Relaxed structures from a DFT study of F at the coincidence interface of Mo(110) with O-terminated α-quartz SiO2(0001)

They can include metastable forms and reference structures, such as a clean host or a free molecule. Learned potentials proposed many of the starting structures, and made any amorphous part.

A periodic cell (FMo101O72Si30), relaxed in r2SCAN with the first 35 atoms held:
204
Lattice="-5.4572 7.7176 0 -11.8239 -5.1451 0 0.0711 -0.8247 23.7967" pbc="T T T"
Mo -11.497 -1.322 0.016
Mo -6.066 6.372 0.036
Mo -10.755 -3.882 0.142
Mo -14.227 -1.244 0.085
Mo -3.311 -1.147 0.101
Mo -9.755 1.146 0.109
Mo -10.728 4.047 0.104
Mo -8.928 -1.288 0.152
Mo -15.163 1.236 0.177
Mo -4.249 1.394 0.173
Mo -5.194 3.97 0.153
Si -12.531 -2.792 21.05
Si -7.523 -2.19 21.165
Si -2.848 -1.933 21.163
Si -14.877 1.474 21.179
Si -10.098 1.715 21.177
Si -5.642 1.717 21.191
O -11.284 -2.181 21.86
O -13.486 1.748 22.001
O -7.02 1.66 22.048
O -8.462 -3.113 22.134
O -4.182 -2.129 22.053
O -1.855 1.932 22.136
O -6.837 -1.115 22.19
O -10.925 0.724 22.181
O -9.459 2.805 22.216
O -1.784 -1.354 22.317
O -4.506 1.902 22.337
O -16.039 1.476 22.351
Mo -13.236 3.101 23.634
Mo -7.103 0.399 23.694
Mo -1.542 0.508 23.728
Mo -12.432 0.595 23.664
Mo -7.851 2.904 23.659
Mo -5.852 -2.061 23.792
Mo -11.586 2.62 2.143
Mo -11.581 -5.104 2.208
Mo -9.724 -2.563 2.226
Mo -13.322 0.015 2.229
Mo -10.667 0.046 2.243
Mo -7.89 -0.003 2.249
Mo -5.203 0.038 2.209
Mo -14.248 2.588 2.199
Mo -8.795 2.593 2.157
Mo -6.121 2.618 2.205
Mo -3.339 2.594 2.225
Mo -9.715 5.159 2.215
Mo -7.019 5.183 2.21
Mo -12.468 -2.542 2.255
Mo -7.02 -2.51 2.251
Mo -2.428 0.03 2.282
Mo -4.253 5.176 2.263
Mo -9.744 1.324 4.44
Mo -10.623 3.881 4.438
Mo -7.918 3.883 4.449
Mo -10.631 -3.835 4.471
Mo -14.269 -1.251 4.478
Mo -11.544 -1.274 4.478
Mo -6.082 -1.27 4.451
Mo -3.367 -1.254 4.464
Mo -8.835 -1.24 4.463
Mo -15.183 1.32 4.456
Mo -12.448 1.32 4.459
Mo -7.008 1.316 4.451
Mo -4.273 1.314 4.471
Mo -1.543 1.316 4.463
Mo -13.354 3.886 4.451
Mo -5.186 3.877 4.463
Mo -6.087 6.445 4.474
Mo -11.547 -5.097 6.678
Mo -12.453 -2.539 6.694
Mo -9.729 -2.546 6.693
Mo -7.004 -2.547 6.67
Mo -13.363 0.015 6.678
Mo -10.649 0.033 6.698
Mo -7.916 0.024 6.668
Mo -5.177 0.035 6.678
Mo -2.436 0.029 6.694
Mo -14.279 2.601 6.68
Mo -11.552 2.603 6.688
Mo -8.824 2.607 6.684
Mo -6.094 2.608 6.679
Mo -3.356 2.599 6.691
Mo -9.728 5.167 6.689
Mo -7 5.176 6.686
Mo -4.263 5.17 6.688
Mo -10.621 -3.807 8.92
Mo -14.286 -1.272 8.933
Mo -6.084 -1.283 8.889
Mo -3.37 -1.258 8.927
Mo -8.869 -1.223 8.905
Mo -15.183 1.321 8.889
Mo -12.464 1.315 8.878
Mo -9.724 1.314 8.931
Mo -7.021 1.344 8.887
Mo -4.22 1.278 8.892
Mo -13.381 3.881 8.931
Mo -5.162 3.902 8.916
Mo -6.078 6.466 8.87
Mo -11.57 -1.26 9.014
Mo -1.523 1.327 9.003
Mo -10.621 3.873 8.96
Mo -7.935 3.902 8.964
Mo -5.219 0.018 10.937
Mo -11.566 2.465 10.934
Mo -6.977 5.322 10.917
Mo -11.487 -5.114 11.026
Mo -7.89 0.034 10.951
Mo -13.428 0.074 11.04
Mo -5.96 2.465 11.019
Mo -7.13 -2.415 11.062
Mo -14.241 2.593 11.14
Mo -4.293 5.201 11.125
Mo -9.584 -2.471 11.223
Mo -10.828 -0.019 11.206
Mo -2.251 0.08 11.168
Mo -3.515 2.53 11.206
Mo -8.697 2.761 11.304
Mo -9.855 5.028 11.283
O -10.196 -4.104 12.512
O -14.703 -0.968 12.497
O -4.185 -0.841 12.504
O -8.923 0.844 12.558
O -12.761 2.685 12.708
O -7.037 2.762 12.749
O -5.793 5.055 12.678
O -6.064 -2.763 12.803
O -12.433 -0.026 12.839
O -0.625 0.126 12.838
O -2.976 1.34 12.826
O -10.146 -1.345 12.873
F -9.187 3.986 12.933
Si -13.574 -0.769 13.717
Si -9.316 -0.23 13.735
Si -3.68 0.158 13.698
Si -12.076 3.734 13.743
Si -6.371 3.927 13.686
Si -11.16 -4.699 13.763
O -13.044 -2.157 14.296
O -15.747 1.778 14.298
O -8.031 -0.832 14.51
O -5.17 3.205 14.495
O -2.608 -0.617 14.608
O -10.938 3.016 14.638
O -4.885 0.626 14.658
O -7.743 -3.418 14.768
O -10.261 0.47 14.828
O -7.344 4.564 14.795
O -14.171 -0.045 15.021
O -11.485 -3.911 15.135
Si -5.35 1.935 15.477
Si -7.833 -2.029 15.59
Si -15.201 1.04 15.62
Si -7.999 5.807 15.565
Si -12.501 -2.772 15.678
Si -10.572 1.819 15.652
O -6.863 1.73 15.972
O -9.467 5.386 16.057
O -4.63 5.526 16.398
O -6.513 -1.805 16.472
O -9.1 -2.096 16.557
O -11.684 -1.741 16.617
O -11.825 1.505 16.592
O -1.894 1.824 16.588
O -9.32 2.199 16.595
O -14.396 1.963 16.678
O -4.474 2.229 16.776
O -7.123 6.229 16.848
Si -5.096 -2.009 17.195
Si -7.869 1.901 17.221
Si -10.355 -1.876 17.529
Si -5.672 6.065 17.515
Si -13.049 1.824 17.569
Si -3.091 2.316 17.568
O -4.723 -0.634 17.955
O -11.521 -5.389 18.063
O -14.732 -1.318 18.094
O -7.823 0.541 18.108
O -7.465 3.141 18.177
O -10.547 4.49 18.26
O -10.155 -0.538 18.416
O -12.802 3.212 18.365
O -10.432 -3.113 18.541
O -13.131 0.631 18.646
O -3.227 1.356 18.849
O -5.788 5.07 18.767
Si -10.945 -4.457 19.232
Si -8.791 -0.156 19.207
Si -13.936 -0.595 19.299
Si -4.094 0.064 19.261
Si -11.528 3.673 19.254
Si -6.691 3.891 19.376
O -8.206 -1.5 19.874
O -10.872 2.365 19.921
O -12.98 -1.69 19.965
O -3.019 -0.887 19.975
O -15.18 2.583 20.049
O -5.656 2.941 20.152
O -12.138 -4.151 20.268
O -5.294 0.413 20.294
O -8.97 0.851 20.434
O -6.398 -3.118 20.512
O -14.891 0.021 20.456
O -7.746 4.435 20.477

A periodic cell (FMo101O72Si30), relaxed in r2SCAN with the first 35 atoms held:
204
Lattice="-5.4572 7.7176 0 -11.8239 -5.1451 0 0.0711 -0.8247 23.7967" pbc="T T T"
Mo -11.497 -1.322 0.016
Mo -6.066 6.372 0.036
Mo -10.755 -3.882 0.142
Mo -14.227 -1.244 0.085
Mo -3.311 -1.147 0.101
Mo -9.755 1.146 0.109
Mo -10.728 4.047 0.104
Mo -8.928 -1.288 0.152
Mo -15.163 1.236 0.177
Mo -4.249 1.394 0.173
Mo -5.194 3.97 0.153
Si -12.531 -2.792 21.05
Si -7.523 -2.19 21.165
Si -2.848 -1.933 21.163
Si -14.877 1.474 21.179
Si -10.098 1.715 21.177
Si -5.642 1.717 21.191
O -11.284 -2.181 21.86
O -13.486 1.748 22.001
O -7.02 1.66 22.048
O -8.462 -3.113 22.134
O -4.182 -2.129 22.053
O -1.855 1.932 22.136
O -6.837 -1.115 22.19
O -10.925 0.724 22.181
O -9.459 2.805 22.216
O -1.784 -1.354 22.317
O -4.506 1.902 22.337
O -16.039 1.476 22.351
Mo -13.236 3.101 23.634
Mo -7.103 0.399 23.694
Mo -1.542 0.508 23.728
Mo -12.432 0.595 23.664
Mo -7.851 2.904 23.659
Mo -5.852 -2.061 23.792
Mo -11.585 2.617 2.144
Mo -11.579 -5.107 2.21
Mo -9.724 -2.568 2.227
Mo -13.32 0.012 2.23
Mo -10.665 0.042 2.245
Mo -7.888 -0.009 2.249
Mo -5.202 0.034 2.21
Mo -14.249 2.582 2.199
Mo -8.793 2.588 2.157
Mo -6.119 2.612 2.205
Mo -3.338 2.591 2.227
Mo -9.713 5.154 2.216
Mo -7.018 5.179 2.212
Mo -12.47 -2.546 2.255
Mo -7.02 -2.516 2.253
Mo -2.427 0.024 2.284
Mo -4.253 5.17 2.265
Mo -9.738 1.313 4.439
Mo -10.618 3.87 4.435
Mo -7.913 3.872 4.448
Mo -10.631 -3.846 4.471
Mo -14.269 -1.261 4.485
Mo -11.54 -1.285 4.481
Mo -8.834 -1.25 4.465
Mo -6.078 -1.278 4.452
Mo -3.366 -1.261 4.465
Mo -15.181 1.312 4.46
Mo -12.448 1.312 4.459
Mo -7.003 1.305 4.455
Mo -4.27 1.304 4.473
Mo -1.54 1.307 4.465
Mo -13.354 3.881 4.456
Mo -5.181 3.868 4.464
Mo -6.085 6.435 4.479
Mo -11.545 -5.11 6.687
Mo -12.45 -2.552 6.699
Mo -9.723 -2.554 6.703
Mo -7.001 -2.56 6.661
Mo -13.36 0.002 6.682
Mo -10.643 0.021 6.695
Mo -7.903 0.007 6.675
Mo -5.173 0.02 6.685
Mo -2.433 0.015 6.701
Mo -14.281 2.588 6.682
Mo -11.549 2.587 6.685
Mo -8.814 2.59 6.685
Mo -6.088 2.591 6.681
Mo -3.351 2.587 6.69
Mo -9.724 5.154 6.689
Mo -6.994 5.161 6.679
Mo -4.263 5.153 6.701
Mo -10.631 -3.825 8.924
Mo -14.28 -1.29 8.94
Mo -6.074 -1.292 8.917
Mo -3.343 -1.288 8.929
Mo -8.866 -1.245 8.901
Mo -15.183 1.301 8.895
Mo -12.458 1.299 8.87
Mo -9.712 1.297 8.929
Mo -7.008 1.312 8.918
Mo -4.221 1.267 8.904
Mo -13.382 3.864 8.938
Mo -10.637 3.873 8.918
Mo -5.174 3.899 8.921
Mo -6.088 6.438 8.887
Mo -11.56 -1.269 9.021
Mo -1.517 1.308 9.002
Mo -7.927 3.88 8.952
Mo -5.143 -0.019 10.916
Mo -11.566 2.487 10.944
Mo -11.495 -5.133 11.014
Mo -13.418 0.084 11.04
Mo -6.977 5.281 11.01
Mo -7.127 -2.413 11.079
Mo -7.882 -0.01 11.065
Mo -5.962 2.478 11.056
Mo -14.257 2.578 11.127
Mo -4.308 5.177 11.135
Mo -9.596 -2.445 11.217
Mo -10.795 -0.001 11.234
Mo -2.272 0.059 11.186
Mo -3.55 2.538 11.209
Mo -8.957 2.723 11.168
Mo -9.859 4.973 11.28
O -10.196 -4.094 12.479
O -14.692 -0.956 12.49
O -4.048 -0.893 12.507
F -6.39 0.8 12.47
O -7.285 3.283 12.484
O -9.013 0.847 12.611
O -12.74 2.746 12.691
O -5.929 -2.758 12.831
O -0.641 0.195 12.816
O -3.022 1.358 12.842
O -5.712 5.229 12.801
O -10.19 -1.374 12.902
O -12.433 0.017 12.852
Si -11.167 -4.662 13.741
Si -13.578 -0.739 13.716
Si -3.649 0.142 13.721
Si -11.976 3.731 13.733
Si -6.429 4.065 13.654
Si -9.355 -0.27 13.77
O -13.049 -2.126 14.293
O -15.721 1.842 14.288
O -5.354 3.073 14.32
O -8.045 -0.887 14.492
O -10.789 2.968 14.54
O -2.553 -0.584 14.65
O -4.844 0.562 14.718
O -7.604 -3.452 14.812
O -7.424 4.581 14.801
O -10.262 0.405 14.912
O -14.204 -0.027 15.015
O -11.504 -3.892 15.121
Si -5.394 1.897 15.429
Si -7.825 -2.058 15.596
Si -15.225 1.07 15.608
Si -10.548 1.81 15.649
Si -8.031 5.836 15.603
Si -12.52 -2.758 15.671
O -4.065 -2.287 16.034
O -6.884 1.669 15.974
O -4.689 5.56 16.34
O -9.13 -2.172 16.511
O -6.56 -1.759 16.532
O -11.864 1.607 16.527
O -11.703 -1.745 16.628
O -1.925 1.837 16.565
O -9.324 2.186 16.627
O -14.434 1.957 16.707
O -4.49 2.351 16.671
O -7.172 6.194 16.91
Si -5.127 -1.994 17.208
Si -7.864 1.886 17.236
Si -10.356 -1.897 17.511
Si -3.132 2.354 17.52
Si -5.686 6.066 17.516
Si -13.063 1.838 17.561
O -4.728 -0.635 17.97
O -11.54 -5.385 18.058
O -14.739 -1.295 18.076
O -7.804 0.541 18.137
O -7.438 3.142 18.158
O -10.561 4.482 18.245
O -10.13 -0.548 18.375
O -12.82 3.21 18.386
O -10.438 -3.116 18.545
O -13.093 0.615 18.61
O -3.291 1.384 18.793
O -5.751 5.059 18.761
Si -10.953 -4.46 19.232
Si -8.791 -0.168 19.209
Si -13.921 -0.592 19.28
Si -4.098 0.075 19.265
Si -11.533 3.672 19.256
Si -6.677 3.894 19.367
O -8.215 -1.514 19.873
O -10.867 2.368 19.918
O -12.982 -1.7 19.951
O -3.012 -0.852 19.994
O -15.188 2.578 20.044
O -5.657 2.944 20.156
O -12.144 -4.155 20.27
O -5.3 0.413 20.297
O -14.869 0.03 20.439
O -8.982 0.836 20.435
O -7.749 4.45 20.445
O -6.391 -3.11 20.51

A periodic cell (FMo101O72Si30), relaxed in r2SCAN with the first 35 atoms held:
204
Lattice="-5.4572 7.7176 0 -11.8239 -5.1451 0 0.0711 -0.8247 23.7967" pbc="T T T"
Mo -11.497 -1.322 0.016
Mo -6.066 6.372 0.036
Mo -10.755 -3.882 0.142
Mo -14.227 -1.244 0.085
Mo -3.311 -1.147 0.101
Mo -9.755 1.146 0.109
Mo -10.728 4.047 0.104
Mo -8.928 -1.288 0.152
Mo -15.163 1.236 0.177
Mo -4.249 1.394 0.173
Mo -5.194 3.97 0.153
Si -12.531 -2.792 21.05
Si -7.523 -2.19 21.165
Si -2.848 -1.933 21.163
Si -14.877 1.474 21.179
Si -10.098 1.715 21.177
Si -5.642 1.717 21.191
O -11.284 -2.181 21.86
O -13.486 1.748 22.001
O -7.02 1.66 22.048
O -8.462 -3.113 22.134
O -4.182 -2.129 22.053
O -1.855 1.932 22.136
O -6.837 -1.115 22.19
O -10.925 0.724 22.181
O -9.459 2.805 22.216
O -1.784 -1.354 22.317
O -4.506 1.902 22.337
O -16.039 1.476 22.351
Mo -13.236 3.101 23.634
Mo -7.103 0.399 23.694
Mo -1.542 0.508 23.728
Mo -12.432 0.595 23.664
Mo -7.851 2.904 23.659
Mo -5.852 -2.061 23.792
Mo -11.585 2.623 2.143
Mo -11.582 -5.103 2.207
Mo -9.722 -2.563 2.225
Mo -13.321 0.017 2.227
Mo -10.664 0.049 2.243
Mo -7.889 -0.002 2.249
Mo -5.203 0.04 2.208
Mo -14.247 2.59 2.199
Mo -8.794 2.596 2.156
Mo -6.119 2.619 2.206
Mo -3.339 2.596 2.224
Mo -9.714 5.161 2.215
Mo -7.018 5.184 2.211
Mo -12.465 -2.539 2.254
Mo -7.018 -2.507 2.25
Mo -2.427 0.032 2.282
Mo -4.252 5.18 2.261
Mo -9.739 1.328 4.439
Mo -7.006 1.318 4.449
Mo -13.353 3.89 4.448
Mo -10.62 3.887 4.435
Mo -7.916 3.889 4.445
Mo -10.627 -3.832 4.474
Mo -11.541 -1.271 4.474
Mo -6.079 -1.265 4.452
Mo -14.264 -1.244 4.475
Mo -8.832 -1.237 4.463
Mo -3.368 -1.249 4.463
Mo -15.181 1.324 4.457
Mo -12.443 1.327 4.46
Mo -4.268 1.318 4.472
Mo -1.543 1.321 4.462
Mo -5.183 3.879 4.464
Mo -6.084 6.45 4.471
Mo -11.544 -5.093 6.679
Mo -12.449 -2.534 6.694
Mo -9.723 -2.543 6.684
Mo -7 -2.538 6.672
Mo -13.356 0.019 6.677
Mo -10.642 0.036 6.694
Mo -7.907 0.03 6.671
Mo -5.182 0.044 6.681
Mo -2.43 0.032 6.691
Mo -14.269 2.611 6.685
Mo -11.551 2.611 6.677
Mo -8.817 2.614 6.681
Mo -6.09 2.616 6.67
Mo -3.357 2.606 6.694
Mo -9.73 5.179 6.692
Mo -6.994 5.185 6.683
Mo -4.257 5.181 6.686
Mo -10.614 -3.801 8.92
Mo -14.274 -1.259 8.932
Mo -6.077 -1.257 8.93
Mo -8.862 -1.232 8.908
Mo -3.376 -1.244 8.924
Mo -15.174 1.328 8.887
Mo -12.45 1.324 8.878
Mo -9.726 1.333 8.909
Mo -7.009 1.336 8.905
Mo -4.202 1.304 8.867
Mo -13.364 3.883 8.937
Mo -10.623 3.892 8.943
Mo -7.919 3.908 8.93
Mo -5.16 3.916 8.926
Mo -6.08 6.476 8.868
Mo -11.564 -1.256 9.004
Mo -1.514 1.339 8.992
Mo -7.979 0.052 10.915
Mo -11.538 2.479 10.933
Mo -6.996 5.322 10.925
Mo -11.471 -5.123 11.015
Mo -13.423 0.083 11.03
Mo -5.127 0.055 11.002
Mo -5.941 2.472 11.014
Mo -7.132 -2.404 11.135
Mo -14.219 2.607 11.138
Mo -4.267 5.221 11.118
Mo -9.543 -2.482 11.239
Mo -10.784 -0.012 11.207
Mo -2.283 0.073 11.176
Mo -3.501 2.524 11.201
Mo -8.744 2.79 11.293
Mo -9.71 4.919 11.266
F -6.603 -0.544 12.412
O -10.202 -4.122 12.51
O -14.694 -0.959 12.489
O -3.983 -0.863 12.514
O -9.037 0.846 12.575
O -5.797 5.029 12.645
O -5.831 -2.934 12.744
O -12.719 2.642 12.733
O -7.152 2.787 12.733
O -12.408 -0.053 12.816
O -0.64 0.107 12.819
O -2.942 1.388 12.849
O -10.147 -1.386 12.884
Si -11.179 -4.713 13.749
Si -13.56 -0.763 13.706
Si -3.625 0.197 13.72
Si -11.948 3.663 13.729
Si -6.447 3.94 13.65
Si -9.351 -0.258 13.758
O -13.054 -2.149 14.308
O -15.778 1.759 14.294
O -8.073 -0.858 14.543
O -5.271 3.241 14.505
O -4.896 0.658 14.598
O -10.766 2.955 14.581
O -2.589 -0.514 14.722
O -7.501 4.617 14.658
O -7.567 -3.421 14.759
O -10.288 0.398 14.888
O -14.147 -0.013 15.003
O -11.5 -3.922 15.118
Si -5.367 1.941 15.457
Si -7.809 -2.06 15.594
Si -15.198 1.044 15.613
Si -8.032 5.831 15.567
Si -12.496 -2.774 15.677
Si -10.538 1.783 15.67
O -4.051 -2.297 16.042
O -6.865 1.705 15.98
O -4.61 5.511 16.405
O -9.094 -2.242 16.528
O -6.542 -1.757 16.528
O -11.659 -1.751 16.602
O -11.848 1.585 16.556
O -1.875 1.825 16.607
O -9.311 2.144 16.647
O -14.411 1.981 16.675
O -4.452 2.234 16.731
O -7.116 6.118 16.852
Si -5.112 -1.991 17.212
Si -7.842 1.886 17.248
Si -10.327 -1.916 17.504
Si -5.658 6.042 17.519
Si -13.062 1.845 17.563
Si -3.089 2.322 17.559
O -11.549 -5.387 18.049
O -4.709 -0.626 17.966
O -14.732 -1.313 18.088
O -7.762 0.544 18.153
O -7.438 3.153 18.165
O -10.093 -0.552 18.344
O -10.553 4.49 18.256
O -12.816 3.218 18.384
O -10.449 -3.115 18.556
O -13.119 0.625 18.614
O -3.241 1.372 18.847
O -5.756 5.072 18.793
Si -10.963 -4.467 19.229
Si -8.772 -0.166 19.203
Si -13.924 -0.593 19.288
Si -4.089 0.072 19.272
Si -11.53 3.676 19.259
Si -6.679 3.897 19.38
O -8.21 -1.515 19.872
O -10.869 2.368 19.919
O -12.972 -1.691 19.956
O -3.009 -0.875 19.982
O -15.196 2.569 20.038
O -5.653 2.939 20.154
O -12.149 -4.158 20.271
O -5.293 0.409 20.301
O -14.872 0.024 20.45
O -8.986 0.834 20.43
O -6.39 -3.113 20.516
O -7.747 4.438 20.467

A periodic cell (FMo101O72Si30), relaxed in r2SCAN with the first 35 atoms held:
204
Lattice="-5.4572 7.7176 0 -11.8239 -5.1451 0 0.0711 -0.8247 23.7967" pbc="T T T"
Mo -11.497 -1.322 0.016
Mo -6.066 6.372 0.036
Mo -10.755 -3.882 0.142
Mo -14.227 -1.244 0.085
Mo -3.311 -1.147 0.101
Mo -9.755 1.146 0.109
Mo -10.728 4.047 0.104
Mo -8.928 -1.288 0.152
Mo -15.163 1.236 0.177
Mo -4.249 1.394 0.173
Mo -5.194 3.97 0.153
Si -12.531 -2.792 21.05
Si -7.523 -2.19 21.165
Si -2.848 -1.933 21.163
Si -14.877 1.474 21.179
Si -10.098 1.715 21.177
Si -5.642 1.717 21.191
O -11.284 -2.181 21.86
O -13.486 1.748 22.001
O -7.02 1.66 22.048
O -8.462 -3.113 22.134
O -4.182 -2.129 22.053
O -1.855 1.932 22.136
O -6.837 -1.115 22.19
O -10.925 0.724 22.181
O -9.459 2.805 22.216
O -1.784 -1.354 22.317
O -4.506 1.902 22.337
O -16.039 1.476 22.351
Mo -13.236 3.101 23.634
Mo -7.103 0.399 23.694
Mo -1.542 0.508 23.728
Mo -12.432 0.595 23.664
Mo -7.851 2.904 23.659
Mo -5.852 -2.061 23.792
Mo -11.59 2.618 2.142
Mo -11.587 -5.106 2.211
Mo -9.731 -2.568 2.227
Mo -7.024 -2.513 2.249
Mo -13.327 0.012 2.233
Mo -10.671 0.043 2.244
Mo -7.893 -0.008 2.249
Mo -5.206 0.037 2.209
Mo -14.253 2.584 2.199
Mo -8.798 2.59 2.155
Mo -6.124 2.615 2.205
Mo -3.343 2.592 2.228
Mo -9.718 5.157 2.215
Mo -7.022 5.181 2.212
Mo -12.473 -2.545 2.254
Mo -2.432 0.027 2.285
Mo -4.258 5.174 2.265
Mo -9.75 1.317 4.434
Mo -13.364 3.88 4.448
Mo -10.629 3.874 4.433
Mo -7.923 3.881 4.449
Mo -10.638 -3.838 4.469
Mo -14.28 -1.257 4.482
Mo -11.554 -1.279 4.483
Mo -6.086 -1.277 4.452
Mo -3.374 -1.258 4.465
Mo -8.839 -1.246 4.46
Mo -15.194 1.315 4.463
Mo -12.458 1.313 4.458
Mo -7.014 1.315 4.45
Mo -4.283 1.31 4.475
Mo -1.553 1.31 4.472
Mo -5.193 3.875 4.469
Mo -6.093 6.442 4.481
Mo -11.565 -5.111 6.694
Mo -9.741 -2.56 6.692
Mo -7.014 -2.556 6.658
Mo -12.468 -2.549 6.697
Mo -13.379 0.004 6.684
Mo -10.653 0.022 6.692
Mo -7.926 0.013 6.661
Mo -5.186 0.029 6.677
Mo -2.453 0.025 6.703
Mo -14.293 2.59 6.681
Mo -11.561 2.591 6.68
Mo -8.833 2.601 6.677
Mo -6.11 2.602 6.682
Mo -3.372 2.595 6.707
Mo -9.731 5.158 6.693
Mo -7.016 5.171 6.7
Mo -4.277 5.157 6.701
Mo -10.637 -3.819 8.924
Mo -14.305 -1.283 8.948
Mo -6.099 -1.299 8.877
Mo -3.371 -1.27 8.948
Mo -8.87 -1.248 8.899
Mo -15.202 1.309 8.895
Mo -12.469 1.301 8.874
Mo -9.742 1.3 8.919
Mo -7.04 1.336 8.873
Mo -4.249 1.278 8.897
Mo -13.389 3.864 8.925
Mo -10.647 3.876 8.929
Mo -5.209 3.907 8.947
Mo -6.099 6.457 8.881
Mo -11.581 -1.265 9.022
Mo -1.536 1.316 9.014
Mo -7.945 3.897 8.995
Mo -5.282 0.033 10.935
Mo -11.49 -5.135 11.032
Mo -7.875 -0.028 10.954
Mo -13.44 0.077 11.037
Mo -6.032 2.442 11.043
Mo -11.559 2.48 10.951
Mo -7.102 -2.461 11.06
Mo -14.241 2.586 11.134
Mo -4.338 5.173 11.144
Mo -7.015 5.355 11.118
Mo -9.603 -2.49 11.206
Mo -10.851 -0.053 11.246
Mo -2.231 0.092 11.177
Mo -8.924 2.511 11.154
Mo -3.575 2.529 11.21
Mo -9.844 5.062 11.201
O -10.184 -4.114 12.503
O -14.711 -0.971 12.491
O -4.329 -0.786 12.505
O -8.88 0.797 12.596
O -12.748 2.647 12.724
O -7.118 2.833 12.717
F -8.402 4.912 12.677
O -5.954 -2.854 12.781
O -12.43 -0.058 12.835
O -0.621 0.158 12.843
O -2.998 1.322 12.819
O -5.745 5.068 12.766
O -10.151 -1.382 12.877
Si -13.585 -0.785 13.713
Si -9.281 -0.3 13.744
Si -3.694 0.129 13.696
Si -11.977 3.663 13.73
Si -6.391 3.907 13.717
Si -11.15 -4.691 13.764
O -13.055 -2.171 14.295
O -15.727 1.793 14.297
O -5.175 3.124 14.446
O -7.99 -0.94 14.475
O -2.597 -0.7 14.533
O -10.763 2.931 14.522
O -7.577 -3.499 14.827
O -4.821 0.582 14.751
O -10.194 0.385 14.877
O -7.287 4.493 14.923
O -14.18 -0.054 15.014
O -11.483 -3.913 15.139
Si -5.335 1.911 15.498
Si -7.781 -2.094 15.6
Si -15.202 1.038 15.618
Si -10.512 1.775 15.63
Si -7.988 5.785 15.57
Si -12.504 -2.777 15.678
O -6.852 1.693 15.977
O -9.466 5.382 16.057
O -4.647 5.536 16.382
O -9.092 -2.179 16.512
O -6.511 -1.788 16.528
O -11.832 1.55 16.503
O -11.673 -1.753 16.612
O -1.905 1.825 16.583
O -9.306 2.166 16.623
O -14.395 1.946 16.687
O -4.485 2.283 16.798
O -7.133 6.278 16.847
Si -5.075 -1.997 17.212
Si -7.843 1.889 17.233
Si -10.328 -1.899 17.5
Si -13.023 1.827 17.538
Si -5.68 6.082 17.507
Si -3.088 2.338 17.571
O -4.686 -0.617 17.951
O -11.51 -5.381 18.059
O -14.701 -1.295 18.079
O -7.777 0.544 18.138
O -7.448 3.145 18.168
O -12.77 3.214 18.337
O -10.517 4.507 18.284
O -10.107 -0.544 18.356
O -10.419 -3.108 18.545
O -13.07 0.629 18.618
O -5.793 5.082 18.758
O -3.221 1.382 18.858
Si -10.937 -4.452 19.233
Si -8.776 -0.162 19.202
Si -13.899 -0.578 19.283
Si -4.077 0.081 19.266
Si -11.514 3.677 19.252
Si -6.685 3.898 19.373
O -8.209 -1.508 19.874
O -10.866 2.367 19.919
O -12.967 -1.684 19.963
O -3.007 -0.869 19.987
O -15.176 2.591 20.055
O -5.656 2.949 20.158
O -12.136 -4.148 20.264
O -5.289 0.418 20.29
O -14.867 0.036 20.43
O -8.982 0.838 20.431
O -6.402 -3.123 20.511
O -7.749 4.439 20.466
